Relaxed structures: amorphous SiO2/HfO2 with an oxide layer of 75% Yb and 25% La

Each slab has the added oxide between SiO2 below and HfO2 above. Learned potentials melted, quenched and relaxed it. DFT then relaxed only its middle, for up to 12 steps.

A slab (Hf24La2O108Si24Yb6), relaxed in r2SCAN:
164
Lattice="10.5 0 0 0 10.5 0 0 0 30" pbc="T T F"
O 2.996 5.014 5.432
O 5.366 3.873 5.833
O 5.246 6.572 5.773
Si 4.455 5.193 6.135
O 0.257 4.085 6.396
O 7.318 8.254 6.367
Si 1.819 4.564 6.499
O 7.016 1.911 6.572
O 10.146 8.079 6.721
Si 5.887 7.631 6.857
O 3.101 0.407 6.953
O 2.465 3.141 7.021
Si 5.922 2.995 7.093
O 4.772 8.794 7.11
O 1.563 6.036 7.163
Si 8.675 8.676 7.205
O 8.685 10.321 7.254
O 2.119 8.527 7.539
Si 8.118 1.306 7.606
Si 0.922 7.451 7.602
Si 3.167 1.871 7.701
O 9.255 2.443 7.717
Si 3.418 9.474 7.686
O 4.739 2.2 7.849
Si 10.026 3.853 7.85
O 4.248 5.209 7.793
O 6.521 4.073 8.184
O 6.17 6.789 8.231
O 9.201 5.213 8.25
O 8.483 7.932 8.631
Si 5.619 5.339 8.703
O 7.323 1.287 9.02
O 0.644 3.569 9.004
Si 9.276 6.598 9.149
O 0.328 7.123 9.095
O 2.486 1.594 9.156
O 3.622 9.763 9.289
Si 1.559 2.679 10.023
O 9.266 10.088 10.223
Si 7.814 0.372 10.331
O 5.333 5.478 10.295
O 8.919 6.199 10.668
O 6.631 9.812 10.691
O 1.447 9.505 10.772
Si 3.041 9.866 10.777
O 0.379 1.97 10.919
O 2.505 3.554 10.961
Si 10.424 9.571 11.318
O 4.103 8.767 11.45
O 8.18 1.499 11.518
O 3.268 0.703 11.606
Si 5.553 5.999 11.808
Si 5.665 9.057 11.802
O 10.071 8.148 11.923
Si 9.846 6.536 12.006
Si 9.819 1.648 12.086
O 0.709 5.72 12.098
O 6.213 7.493 12.077
O 10.241 0.145 12.553
O 6.493 4.968 12.6
Yb 2.309 4.606 12.69
O 4.099 6.082 12.657
O 5.749 10.031 13.074
O 9.569 2.747 13.202
Yb 7.476 3.154 13.192
O 8.986 6.278 13.321
Yb 4.037 1.294 13.393
O 3.337 3.193 14.046
O 5.965 2.048 14.178
Si 3.934 6.567 14.297
Yb 7.286 6.259 14.383
O 2.428 6.073 14.59
O 4.108 8.147 14.613
O 7.569 4.215 15.013
O 3.734 0.17 15.131
O 5.115 5.795 15.07
La 6.58 10.317 15.179
O 7.4 8.102 15.487
O 8.677 0.297 15.779
Si 3.754 9.222 15.824
La 4.773 3.533 15.852
Yb 0.861 6.879 15.877
O 9.267 6.029 16.14
O 2.385 8.652 16.505
Hf 8.411 4.199 16.783
Si 9.51 0.982 16.906
O 9.674 2.617 16.88
O 5.043 9.323 16.86
O 10.29 8.464 16.965
O 6.958 2.736 17.135
Hf 8.417 7.574 17.09
O 0.593 0.665 17.168
O 7.108 5.63 17.494
O 1.159 5.722 17.497
O 4.572 2.281 17.899
Hf 1.327 9.539 18.059
Si 6.071 2.291 18.44
O 8.963 0.712 18.492
O 4.3 4.767 18.496
O 6.836 8.012 18.514
O 3.289 10.272 18.608
O 9.514 4.327 18.83
Hf 5.69 6.095 18.853
O 9.253 7.311 18.949
O 4.315 7.597 18.893
Hf 5.245 9.432 18.933
O 6.36 0.765 19.02
Yb 0.123 2.244 18.99
Hf 0.346 6.079 19.204
O 1.388 7.957 19.399
O 6.677 3.279 19.621
O 2.026 2.749 19.654
O 1.063 0.33 19.758
Hf 3.399 4.109 20.164
Hf 8.094 0.443 20.328
Hf 2.888 0.843 20.273
O 1.952 5.619 20.317
Hf 8.232 4.26 20.412
O 7.019 5.944 20.35
Hf 3.032 7.438 20.415
Hf 8.016 7.776 20.41
O 6.747 9.387 20.54
O 9.221 2.335 20.739
O 3.999 9.407 20.801
O 9.278 9.415 20.817
O 4.22 2.361 20.875
O 9.539 5.837 20.928
O 4.394 5.899 20.852
O 2.997 0.644 22.48
O 8.248 0.644 22.469
O 2.998 4.122 22.478
O 8.249 4.121 22.471
O 3.01 7.632 22.475
O 8.261 7.633 22.465
O 0.278 0.635 22.676
O 5.526 0.634 22.675
O 0.278 4.128 22.676
O 5.527 4.128 22.675
O 0.288 7.631 22.666
O 5.537 7.632 22.663
Hf 4.41 2.382 22.966
Hf 9.661 2.38 22.959
Hf 4.422 5.88 22.957
Hf 9.674 5.879 22.953
Hf 4.421 9.382 22.959
Hf 9.674 9.381 22.951
Hf 1.751 0.632 24.067
Hf 7.005 0.633 24.058
Hf 1.753 4.127 24.066
Hf 7.005 4.128 24.059
Hf 1.759 7.63 24.059
Hf 7.011 7.631 24.051
O 3.047 2.383 24.448
O 8.298 2.382 24.438
O 3.056 5.88 24.43
O 8.306 5.88 24.421
O 3.055 9.383 24.431
O 8.306 9.384 24.42
O 0.604 2.38 24.489
O 5.856 2.382 24.488
O 0.615 5.884 24.483
O 5.866 5.885 24.479
O 0.614 9.378 24.482
O 5.867 9.379 24.481

A slab (Hf24La2O108Si24Yb6), relaxed in r2SCAN:
164
Lattice="10.5 0 0 0 10.5 0 0 0 29" pbc="T T F"
O 10.183 8.895 5.025
O 0.717 1.18 5.248
O 9.416 6.224 5.296
O 10.373 3.712 5.374
O 7.665 4.291 5.646
O 4.187 0.811 5.743
Si 0.645 10.102 5.72
O 5.076 3.48 5.788
Si 9.2 7.764 5.791
O 7.568 8.087 5.845
O 2.51 2.918 5.925
Si 9.216 4.729 5.95
O 2.205 9.547 5.876
Si 0.905 2.618 6.051
O 4.89 8.663 6.198
Si 3.995 2.358 6.317
Si 6.223 4.49 6.394
O 5.842 6.102 6.355
Si 3.746 9.859 6.417
Si 6.169 7.696 6.654
O 10.27 10.38 7.053
O 9.73 7.758 7.326
O 9.373 4.705 7.58
O 0.59 2.769 7.671
O 4.166 2.169 7.937
O 6.368 3.982 7.921
O 3.679 10.112 8.037
Si 9.988 9.17 8.067
O 6.127 0.39 8.219
O 6.428 7.874 8.277
Si 10.389 3.931 8.593
Si 4.596 0.791 8.7
O 0.977 9.071 8.688
O 8.571 9.499 8.744
Si 7.416 0.042 9.259
O 0.647 5.186 9.324
O 7.881 1.58 9.375
Si 5.953 4.365 9.456
O 5.433 5.883 9.494
Si 5.844 7.42 9.721
O 9.815 3.163 9.865
O 4.621 8.378 10.185
O 4.457 0.578 10.292
Si 8.37 2.734 10.342
O 4.788 3.612 10.295
O 7.396 4.088 10.288
Si 1.04 8.85 10.341
O 9.268 6.959 10.377
Si 0.201 6.132 10.573
O 1.327 7.285 10.741
O 7.02 7.385 10.827
O 7.421 9.819 10.75
O 10.059 9.279 10.906
O 2.334 9.645 10.893
Si 8.531 8.481 11.036
Si 3.964 9.655 10.963
Si 4.021 3.999 11.725
O 2.429 4.221 11.729
O 8.567 2.142 11.823
O 10.289 5.336 11.955
Yb 8.108 5.847 12.112
O 4.655 5.491 12.247
O 4.387 9.621 12.522
O 8.417 8.112 12.648
O 4.405 2.895 12.806
O 6.997 3.871 12.932
Si 7.657 2.367 13.119
O 6.647 1.153 13.443
Yb 1.274 4.578 13.434
Si 4.384 5.919 13.785
O 1.196 9.4 13.848
O 2.752 0.976 14.112
O 3.674 7.383 14.107
Hf 3.206 9.402 14.14
La 7.164 9.441 14.133
O 8.374 5.789 14.197
Yb 4.783 1.744 14.408
O 8.428 2.695 14.495
O 3.194 5.031 14.47
O 9.24 0.119 14.561
O 5.73 5.9 14.66
O 0.885 2.945 14.869
Hf 7.083 4.404 14.916
Si 0.152 9.979 14.909
O 0.911 6.105 15.019
O 4.856 10.085 15.219
Si 1.97 1.802 15.261
O 5.635 3.201 15.765
O 0.914 0.673 15.911
Hf 2.564 6.594 15.906
La 9.384 6.711 15.968
O 2.737 8.683 16.112
O 10.497 8.847 16.072
Yb 9.582 2.186 16.199
O 3.191 2.325 16.172
O 7.737 8.582 16.281
O 8.319 4.123 16.456
O 3.319 5.279 17.188
Hf 4.405 3.625 17.309
Yb 4.443 9.528 17.366
O 9.157 0.557 17.698
Hf 1.164 9.04 17.67
O 1.604 7.125 17.771
O 9.297 5.855 18.047
O 6.268 10.449 18.002
O 6.11 4.875 18.057
Hf 7.979 9.393 18.075
O 2.59 10.392 18.157
O 9.792 3.003 18.297
O 4.884 7.724 18.281
Hf 8.088 4.248 18.45
O 4.757 2.214 18.614
O 9.995 8.632 18.769
O 2.501 3.278 18.865
Yb 2.346 5.41 19.19
O 7.54 7.84 19.271
Hf 5.864 6.479 19.405
Hf 2.661 1.431 19.542
Hf 9.408 1.475 19.516
O 7.545 2.591 19.489
Hf 6.078 1.174 19.627
Hf 9.415 6.905 19.692
O 0.755 0.717 19.953
O 7.874 0.109 20.051
O 4.277 0.286 20.145
O 4.266 5.497 20.093
O 7.789 5.475 20.088
O 0.499 5.658 20.129
O 2.469 1.499 21.717
O 5.969 1.496 21.718
O 9.475 1.501 21.719
O 2.468 6.748 21.716
O 5.972 6.745 21.714
O 9.48 6.751 21.717
O 2.466 4.221 21.914
O 5.968 4.218 21.911
O 9.469 4.221 21.911
O 2.47 9.471 21.917
O 5.969 9.469 21.911
O 9.471 9.471 21.916
Hf 0.72 0.086 22.204
Hf 4.219 0.085 22.202
Hf 7.719 0.083 22.203
Hf 0.718 5.338 22.2
Hf 4.217 5.333 22.196
Hf 7.718 5.333 22.198
Hf 2.465 2.748 23.303
Hf 5.966 2.747 23.302
Hf 9.469 2.75 23.303
Hf 2.47 7.997 23.303
Hf 5.969 7.995 23.3
Hf 9.472 7.999 23.305
O 0.719 1.457 23.676
O 4.217 1.452 23.676
O 7.715 1.452 23.674
O 0.715 3.899 23.729
O 4.218 3.893 23.724
O 7.717 3.894 23.725
O 0.719 6.705 23.676
O 4.22 6.7 23.669
O 7.72 6.702 23.669
O 0.721 9.147 23.733
O 4.221 9.142 23.728
O 7.718 9.143 23.728

A slab (Hf24La2O108Si24Yb6), relaxed in r2SCAN:
164
Lattice="10.5 0 0 0 10.5 0 0 0 29" pbc="T T F"
O 1.71 0.561 5.292
O 2.025 3.406 5.42
O 8.828 3.955 5.731
O 2.77 6.049 5.682
O 9.518 6.581 5.672
O 4.935 7.755 5.795
O 2.35 8.626 5.8
O 10.242 9.147 5.766
Si 1.447 2 6.013
O 10.325 1.927 6.136
Si 1.227 9.735 6.136
O 7.623 1.511 6.241
Si 3.375 7.465 6.25
O 7.717 8.217 6.347
Si 2.111 4.739 6.396
Si 8.882 2.516 6.508
Si 9.522 5.212 6.515
Si 9.323 7.994 6.454
Si 6.15 8.318 6.767
O 0.576 4.932 6.894
O 5.924 9.937 6.859
Si 6.875 0.625 7.407
O 2.175 1.933 7.47
O 3.033 4.495 7.691
O 1.116 10.161 7.725
O 8.635 5.38 7.882
O 3.365 7.484 7.876
O 9.944 7.774 7.96
O 8.842 2.826 8.106
O 5.944 7.46 8.147
O 8.086 10.448 8.252
O 5.98 1.523 8.399
Si 1.67 0.915 8.623
Si 8.258 4.146 8.857
Si 4.543 7.228 8.965
O 0.359 1.754 9.149
O 6.67 3.954 9.081
Si 3.362 4.49 9.256
Si 5.77 2.69 9.476
O 4.221 3.103 9.549
O 4.369 5.723 9.512
Si 10.07 7.85 9.582
O 2.6 0.781 9.903
Si 8.181 10.299 9.899
O 1.084 8.233 10.04
O 9.052 8.981 10.116
Si 9.838 2.32 10.223
O 9.126 3.818 10.206
O 4.571 8.192 10.23
O 2.176 4.283 10.3
O 8.764 1.163 10.523
O 9.691 6.535 10.548
O 6.846 10.104 10.826
O 6.245 2.314 10.958
Yb 2.577 2.452 11.261
O 0.282 2.444 11.553
Si 1.395 8.465 11.637
Si 4.297 8.027 11.825
O 2.894 8.797 12.049
Si 10.085 6.298 12.128
O 0.45 9.588 12.247
O 1.101 6.942 12.314
O 4.301 6.538 12.375
Si 6.428 10.101 12.394
Si 5.73 2.568 12.463
O 4.242 3.127 12.49
O 5.348 8.952 12.625
O 10.146 4.776 12.824
Si 0.219 3.221 12.993
O 5.785 1.02 13.05
O 9.178 7.029 13.245
O 1.791 3.294 13.271
O 6.738 3.543 13.293
O 7.53 9.898 13.53
La 3.284 5.177 13.789
O 9.773 2.36 13.963
La 9.702 9.347 14.038
Si 6.778 4.01 14.861
Yb 9.833 5.895 15.127
O 5.256 4.53 15.258
O 7.669 5.313 15.289
Yb 6.448 0.512 15.358
O 1.408 5.383 15.532
O 3.715 6.996 15.455
O 0.087 7.799 15.512
O 7.286 2.672 15.688
O 2.115 9.685 15.682
O 8.566 0.159 15.807
O 4.457 1.622 15.793
Hf 9.494 1.987 15.931
O 1.088 2.27 15.991
Hf 2.001 7.748 16.147
Yb 5.789 6.815 16.232
Hf 2.691 0.972 16.312
O 5.892 9.119 16.267
O 9.602 3.907 16.449
Yb 4.694 3.589 17.225
Hf 1.25 4.053 17.16
O 7.653 6.997 17.503
O 10.18 5.879 17.602
O 9.943 1.033 17.703
O 3.118 5.003 17.748
O 6.61 0.691 17.759
O 2.763 2.523 17.776
Hf 8.318 4.887 17.805
O 6.265 5.034 17.754
O 3.46 0.037 17.971
Yb 8.546 9.81 17.994
O 1.975 7.588 18.111
Hf 5.291 9.59 18.132
O 4.836 7.562 18.191
O 8.149 3.135 18.885
O 0.434 3.543 18.866
O 9.978 8.692 18.905
O 5.011 2.765 19.151
Hf 3.264 6.398 19.155
O 6.849 8.87 19.18
Hf 6.645 6.907 19.322
Hf 10.415 6.913 19.291
Hf 3.357 1.482 19.427
Hf 6.767 1.814 19.45
Hf 10.203 1.862 19.459
O 8.499 5.892 19.739
O 5.041 0.351 19.939
O 8.471 0.637 19.894
O 1.461 0.899 19.899
O 1.531 5.844 19.98
O 5.029 5.817 19.995
O 10.245 1.76 21.546
O 3.26 7.005 21.547
O 10.251 7.006 21.542
O 3.251 1.756 21.552
O 6.752 1.763 21.557
O 6.767 7.011 21.551
O 3.257 4.477 21.747
O 10.255 4.478 21.743
O 3.259 9.729 21.739
O 6.757 9.733 21.746
O 10.253 9.732 21.736
O 6.756 4.484 21.754
Hf 1.504 0.344 22.025
Hf 5.007 0.348 22.037
Hf 8.504 0.352 22.031
Hf 1.506 5.591 22.029
Hf 5.007 5.595 22.036
Hf 8.509 5.599 22.033
Hf 3.252 3.006 23.139
Hf 6.754 3.013 23.143
Hf 10.252 3.007 23.135
Hf 3.258 8.258 23.13
Hf 6.762 8.261 23.136
Hf 10.257 8.26 23.125
O 1.497 1.71 23.5
O 5 1.714 23.513
O 8.505 1.718 23.509
O 1.506 6.963 23.495
O 5.012 6.964 23.506
O 8.516 6.967 23.508
O 1.504 4.154 23.563
O 5.001 4.157 23.567
O 8.506 4.161 23.564
O 1.508 9.405 23.55
O 5.007 9.405 23.559
O 8.509 9.411 23.557

A slab (Hf24La2O108Si24Yb6), relaxed in r2SCAN:
164
Lattice="10.5 0 0 0 10.5 0 0 0 29" pbc="T T F"
O 8.546 9.016 5.012
O 9.991 1.163 5.209
O 8.214 6.169 5.241
O 1.482 3.083 5.637
O 9.409 3.753 5.654
O 6.736 4.058 5.838
Si 7.879 7.685 5.775
Si 9.007 10.452 5.763
O 2.165 5.665 5.921
O 6.249 7.796 5.931
O 7.59 0.715 5.98
Si 10.462 2.546 5.998
Si 8.198 4.75 6.084
O 3.49 7.952 6.224
O 4.088 3.887 6.258
Si 2.477 4.132 6.405
O 5.176 10.099 6.447
Si 4.969 8.501 6.668
Si 2.273 7.023 6.819
Si 5.566 3.624 6.886
O 0.841 7.789 6.868
Si 6.334 0.602 6.998
O 9.816 9.944 7.088
O 5.664 2.043 7.199
O 8.616 7.689 7.213
O 10.492 2.224 7.58
Si 10.016 8.405 7.589
O 8.33 4.993 7.701
O 2.137 4.033 7.99
O 5.89 4.426 8.285
O 2.608 6.528 8.344
O 4.992 8.235 8.257
O 6.987 0.029 8.363
Si 7.31 4.896 8.965
Si 10.383 1.62 9.147
O 2.575 8.999 9.062
Si 2.42 5.038 9.213
Si 3.739 7.929 9.183
O 9.873 8.027 9.194
O 7.305 6.55 9.335
O 1.194 0.678 9.456
O 8.989 0.882 9.643
Si 7.551 0.104 9.863
O 3.802 4.966 10.001
Si 8.396 7.585 9.995
O 10.463 2.906 10.104
O 1.108 5.24 10.13
O 7.685 4.092 10.268
O 7.761 9.061 10.316
Si 2.156 10.115 10.258
O 4.387 7.406 10.505
O 3.686 0.123 10.642
O 6.356 0.758 10.801
Si 0.667 3.92 11.117
Si 4.273 5.941 11.267
O 8.851 6.848 11.348
O 1.45 9.29 11.398
O 2.164 3.374 11.462
Si 4.925 0.558 11.622
La 0.586 7.271 12.027
O 5.571 5.488 12.056
Yb 7.664 4.899 12.221
O 2.983 6.251 12.164
O 4.347 1.918 12.331
O 10.233 4.5 12.277
Si 2.88 2.617 12.739
O 5.288 9.922 12.755
O 1.701 1.626 13.174
O 3.327 3.753 13.829
O 7.762 10.024 13.78
O 7.045 3.53 13.882
O 6.49 7.754 13.945
O 10.31 8.626 13.853
O 8.62 6.032 13.98
Si 6.226 9.384 13.963
O 1.185 6.21 14.072
Yb 3.251 6.053 14.229
Si 9.091 9.385 14.545
O 10.021 2.628 14.629
Yb 10.281 4.7 14.59
Yb 5.194 3.588 14.934
Si 7.622 6.939 14.873
O 3.12 0.576 15.023
Hf 1.109 1.029 14.988
O 2.92 7.973 15.122
O 9.685 0.141 15.33
La 8.082 1.921 15.326
O 5.692 9.825 15.43
O 8.452 8.234 15.577
Yb 0.86 7.611 15.723
O 4.489 5.377 15.837
O 6.965 6.015 15.962
Hf 3.454 9.598 16.156
O 1.353 2.306 16.358
O 5.888 2.318 16.426
O 1.338 9.668 16.394
O 0.314 5.604 16.459
Hf 5.489 6.402 17.323
O 4.706 8.232 17.276
Yb 6.545 9.4 17.517
O 7.88 0.659 17.828
O 1.475 7.527 17.883
O 2.758 0.442 17.978
O 7.679 3.698 17.96
O 2.497 4.073 18.046
O 7.127 7.482 18.137
Hf 6.441 2.146 18.34
Hf 1.389 2.325 18.277
Hf 1.044 5.585 18.377
Hf 1.202 9.442 18.523
O 5.419 0.217 18.654
O 0.01 3.65 18.829
O 5.011 5.326 18.843
O 0.164 0.795 18.861
O 9.819 8.956 19.102
O 9.776 6.029 19.194
O 4.871 2.516 19.511
Hf 8.861 0.331 19.61
Hf 8.706 4.19 19.555
Hf 8.43 7.469 19.643
Hf 3.79 0.64 19.696
Hf 3.668 4.217 19.671
O 2.443 2.241 20.07
O 7.841 2.188 20.055
O 2.212 5.599 20.099
O 7.557 9.342 20.105
O 2.413 9.532 20.08
O 7.529 5.718 20.195
O 3.584 0.518 21.75
O 8.836 0.521 21.759
O 3.583 4.022 21.752
O 8.833 4.024 21.759
O 3.585 7.521 21.75
O 8.836 7.52 21.757
O 1.056 0.526 21.95
O 6.308 0.528 21.949
O 1.055 4.025 21.947
O 6.307 4.027 21.95
O 1.057 7.525 21.949
O 6.309 7.527 21.951
Hf 2.171 2.276 22.234
Hf 7.423 2.276 22.241
Hf 2.171 5.775 22.235
Hf 7.423 5.776 22.243
Hf 2.172 9.275 22.235
Hf 7.424 9.276 22.242
Hf 4.835 0.524 23.335
Hf 10.088 0.525 23.342
Hf 4.836 4.025 23.336
Hf 10.088 4.025 23.341
Hf 4.836 7.525 23.337
Hf 10.088 7.524 23.341
O 3.541 2.273 23.705
O 8.792 2.277 23.714
O 3.543 5.777 23.706
O 8.793 5.777 23.717
O 3.542 9.273 23.708
O 8.794 9.273 23.716
O 0.734 2.276 23.763
O 5.982 2.276 23.763
O 0.736 5.774 23.761
O 5.982 5.775 23.764
O 0.734 9.276 23.762
O 5.982 9.278 23.763

A slab (Hf24La2O108Si24Yb6), relaxed in r2SCAN:
164
Lattice="10.5 0 0 0 10.5 0 0 0 29" pbc="T T F"
O 1.194 2.421 5.023
O 9.444 0.815 5.382
O 3.773 2.955 5.448
O 1.853 4.984 5.405
O 1.628 7.661 5.5
Si 2.246 3.444 5.74
O 3.962 6.274 5.727
O 5.391 8.342 5.657
O 7.312 9.922 5.681
O 5.031 0.62 5.797
Si 0.433 1.247 5.845
O 1.341 10.381 5.801
O 9.752 8.802 5.971
Si 2.404 6.354 6.096
O 6.418 5.698 6.228
Si 0.856 8.887 6.239
Si 8.786 10.09 6.234
Si 5.823 9.786 6.27
Si 4.861 2.137 6.355
O 6.269 3.005 6.367
Si 5.295 6.881 6.37
Si 6.443 4.4 7.22
O 0.125 1.775 7.348
O 2.088 3.343 7.339
O 2.34 6.485 7.725
O 1.108 8.76 7.836
O 8.699 10.322 7.849
O 4.353 1.982 7.906
O 5.719 9.681 7.899
O 5.27 7.155 7.972
O 5.158 4.375 8.215
Si 0.986 2.712 8.328
O 7.704 4.504 8.251
Si 1.553 7.498 8.738
Si 5.941 8.342 8.828
O 0.121 3.906 8.975
Si 4.532 3.139 9.057
O 7.581 8.318 9.062
O 0.333 6.606 9.321
Si 8.235 9.801 9.278
O 1.576 1.726 9.475
O 3.285 3.838 9.831
Si 7.763 4.441 9.89
O 7.23 0.358 9.982
Si 0.094 5.159 9.986
O 2.37 8.05 9.998
O 5.372 2.377 10.249
O 7.93 2.865 10.273
O 5.39 8.319 10.322
O 9.486 9.595 10.276
O 9.081 5.187 10.52
O 6.511 5.168 10.552
Si 6.837 1.752 10.704
Si 1.731 1.255 11.008
O 1.228 4.876 11.141
O 2.623 10.41 11.163
Si 2.623 4.023 11.301
Si 2.325 8.822 11.415
O 0.27 0.938 11.65
Si 10.062 9.989 11.719
O 2.383 2.486 11.838
La 6.471 6.968 11.823
O 0.726 8.823 12.012
O 6.746 1.568 12.299
O 3.532 4.696 12.429
O 3.149 8.052 12.514
O 9.075 9.845 12.977
O 8.5 6.641 13.078
Yb 5.117 2.654 13.337
O 6.533 4.438 13.447
Yb 3.044 6.38 13.692
Yb 10.006 7.854 13.77
O 5.199 6.695 13.935
Yb 8.23 1.165 14.176
O 9.243 2.901 14.19
Yb 8.571 4.819 14.302
O 3.639 1.591 14.48
O 1.068 6.584 14.495
Si 5.818 5.356 14.572
O 6.271 1.714 14.831
O 4.536 4.372 14.983
O 0.3 0.487 15.4
O 4.315 9.307 15.62
O 6.888 5.562 15.731
Yb 1.931 1.749 15.808
O 10.22 8.503 15.796
Hf 4.895 0.693 15.88
O 9.306 6.086 15.863
O 3.215 6.273 16.042
O 8.323 10.422 16.1
Si 9.91 10.015 16.312
O 2.39 3.81 16.417
Si 3.716 4.728 16.366
Hf 0.621 6.695 16.58
Hf 3.949 8.012 16.97
O 3.541 1.373 17.126
Hf 7.848 6.58 17.328
O 6.049 0.701 17.535
O 5.739 7.387 17.491
O 4.678 4.652 17.61
O 1.921 7.993 17.593
O 1.066 1.791 17.92
O 9.978 10.01 17.944
O 0.723 5.147 17.955
O 9.753 7.14 18.075
Hf 7.778 0.103 18.299
O 8.168 5.056 18.41
Hf 1.749 3.528 18.48
O 7.664 8.449 18.544
O 8.691 1.814 18.581
O 4.007 9.232 18.673
La 4.638 1.4 19.314
O 3.797 6.839 19.447
Hf 5.707 8.242 19.448
Hf 10.284 1.192 19.475
O 3.326 3.544 19.609
Hf 4.945 4.886 19.621
Hf 9.783 5.358 19.568
Hf 2.349 8.224 19.557
Hf 9.559 8.43 19.707
O 0.44 3.26 19.981
O 5.995 3.264 20.024
O 1.132 9.917 20.031
O 6.238 10.148 19.992
O 6.225 6.455 20.104
O 0.928 6.89 20.058
O 8.88 10.259 20.094
O 8.812 6.766 20.428
O 4.942 1.416 21.695
O 10.193 1.417 21.693
O 4.941 4.918 21.693
O 10.191 4.919 21.692
O 4.941 8.416 21.692
O 10.192 8.419 21.691
O 2.22 1.41 21.889
O 7.47 1.411 21.89
O 2.22 4.908 21.889
O 7.47 4.909 21.891
O 2.22 8.41 21.889
O 7.47 8.41 21.888
Hf 1.107 3.16 22.177
Hf 6.357 3.161 22.178
Hf 1.108 6.66 22.175
Hf 6.357 6.66 22.177
Hf 1.107 10.16 22.178
Hf 6.357 10.159 22.177
Hf 3.693 1.409 23.279
Hf 8.944 1.41 23.279
Hf 3.692 4.909 23.278
Hf 8.944 4.91 23.277
Hf 3.693 8.408 23.277
Hf 8.943 8.41 23.277
O 4.988 3.164 23.65
O 10.239 3.165 23.647
O 10.239 6.665 23.648
O 4.989 10.161 23.649
O 2.547 3.159 23.703
O 7.798 3.16 23.706
O 2.548 6.658 23.701
O 4.988 6.664 23.65
O 7.798 6.66 23.703
O 2.548 10.159 23.703
O 7.798 10.16 23.701
O 10.239 10.165 23.651

A slab (Hf24La2O108Si24Yb6), relaxed in r2SCAN:
164
Lattice="10.5 0 0 0 10.5 0 0 0 29" pbc="T T F"
O 4.05 3.231 5.114
O 6.595 4.036 5.186
O 1.349 4.02 5.366
O 7.47 6.649 5.377
O 6.12 1.372 5.523
O 5.039 7.69 5.532
O 3.249 5.728 5.596
Si 5.555 2.891 5.698
O 6.96 9.418 5.733
Si 2.902 4.169 5.846
O 9.084 4.483 5.785
Si 7.578 5.099 5.95
Si 6.583 7.89 6.013
O 8.576 0.774 6.205
Si 0.034 3.964 6.35
Si 3.808 7.034 6.36
Si 7.029 0.372 6.459
O 2.605 8.134 6.47
O 0.008 2.388 6.738
O 0.534 10.145 6.702
Si 9.966 0.881 7.015
O 5.448 2.96 7.305
O 2.979 3.756 7.437
Si 1.488 8.949 7.356
O 0.316 5.029 7.542
O 6.995 5.216 7.486
O 6.71 7.757 7.637
O 4.504 6.445 7.734
O 0.514 7.755 7.912
O 6.599 0.377 8.084
Si 6.077 6.374 8.204
Si 4.164 3.02 8.261
O 2.411 9.719 8.442
O 9.461 0.794 8.544
Si 0.559 6.25 8.553
O 3.743 1.508 8.67
Si 2.659 0.533 9.42
O 1.311 1.496 9.453
O 9.743 6.021 9.546
O 1.861 6.221 9.498
O 4.571 3.877 9.586
Si 6.953 10.266 9.568
O 6.15 6.616 9.773
O 8.164 9.171 9.812
Si 10.3 1.174 9.868
O 5.648 9.379 9.994
O 9.479 2.42 10.502
O 3.858 7.552 10.479
Si 5.406 7.88 10.518
O 7.338 0.894 10.678
O 10.328 10.33 10.805
O 2.973 0.099 10.922
O 6.803 3.283 10.865
Si 2.454 6.861 10.878
Si 5.245 3.65 11.039
Si 9.381 6.155 11.104
Si 9.146 9.241 11.101
Si 8.015 2.275 11.299
O 9.648 7.732 11.457
O 7.883 5.788 11.584
O 1.672 8.063 11.622
O 4.315 2.657 11.903
O 5.32 5.085 11.868
O 2.526 5.719 12.015
O 5.976 7.641 12.028
O 10.302 5.38 12.174
Si 6.536 6.125 12.361
O 8.516 9.677 12.517
Yb 2.387 9.803 12.719
O 8.517 2.572 12.789
O 1.78 2.522 13.062
Si 3.382 2.371 13.242
Yb 10.402 3.528 13.357
Yb 0.649 7.107 13.394
Yb 3.907 5.742 13.555
O 0.509 9.459 13.668
O 3.726 0.881 13.856
O 6.336 6.029 13.944
Si 9.378 9.518 13.909
O 2.756 7.633 14.082
O 3.912 3.616 14.231
O 9.142 7.973 14.47
O 8.887 0.201 14.817
O 0.651 5.471 14.782
O 9.661 3.387 15.386
O 5.143 8.626 15.473
O 4.099 5.839 15.697
La 7.176 7.548 15.727
Yb 4.814 0.23 15.797
O 5.914 2.131 15.773
Hf 5.037 3.918 15.944
Hf 3.44 7.702 15.991
O 2.84 9.807 16.073
La 8.305 1.681 16.334
Hf 10.245 4.937 16.431
O 6.64 4.962 16.489
O 7.148 9.764 16.852
O 1.577 7.645 17.027
Hf 1.128 9.706 17.09
O 10.078 0.348 17.26
O 8.999 6.407 17.439
O 4.107 3.514 17.587
O 0.928 4.398 17.859
O 4.976 0.459 18.034
O 8.789 3.824 18.041
O 3.877 7.352 18.1
Hf 7.308 5.21 18.301
O 1.941 0.194 18.53
O 6.858 7.239 18.579
Hf 6.825 10.081 18.711
O 0.243 8.661 18.902
O 7.947 1.148 19.042
Hf 1.888 7.292 19.031
Yb 10.026 0.42 19.431
Hf 3.924 3.94 19.443
O 5.61 5.081 19.45
Hf 9.211 7.365 19.364
Hf 3.683 0.163 19.466
Hf 10.203 4.098 19.459
Hf 5.069 7.241 19.627
O 0.356 6.16 19.658
O 0.19 2.307 19.823
O 5.365 9.188 19.845
O 2.991 5.658 19.95
O 8.282 9.096 19.945
O 3.3 2.098 20.018
O 8.415 5.518 20.029
O 2.808 8.813 20.046
O 4.218 0.315 21.624
O 9.467 0.316 21.617
O 4.216 3.811 21.625
O 9.465 3.813 21.619
O 4.213 7.31 21.618
O 9.463 7.311 21.613
O 1.688 0.315 21.818
O 6.935 0.311 21.815
O 1.685 3.812 21.819
O 6.935 3.81 21.817
O 1.682 7.312 21.808
O 6.933 7.311 21.807
Hf 2.802 2.064 22.109
Hf 8.051 2.061 22.102
Hf 2.799 5.564 22.102
Hf 8.049 5.562 22.096
Hf 2.799 9.061 22.1
Hf 8.049 9.061 22.094
Hf 0.213 0.311 23.205
Hf 5.464 0.309 23.209
Hf 0.21 3.812 23.208
Hf 5.463 3.81 23.21
Hf 0.21 7.312 23.2
Hf 5.462 7.309 23.202
O 1.356 2.062 23.632
O 4.165 2.064 23.588
O 6.608 2.058 23.628
O 9.414 2.064 23.579
O 1.355 5.565 23.626
O 4.164 5.565 23.58
O 6.607 5.562 23.624
O 9.412 5.567 23.575
O 1.357 9.059 23.625
O 4.165 9.06 23.575
O 6.609 9.057 23.625
O 9.414 9.063 23.57
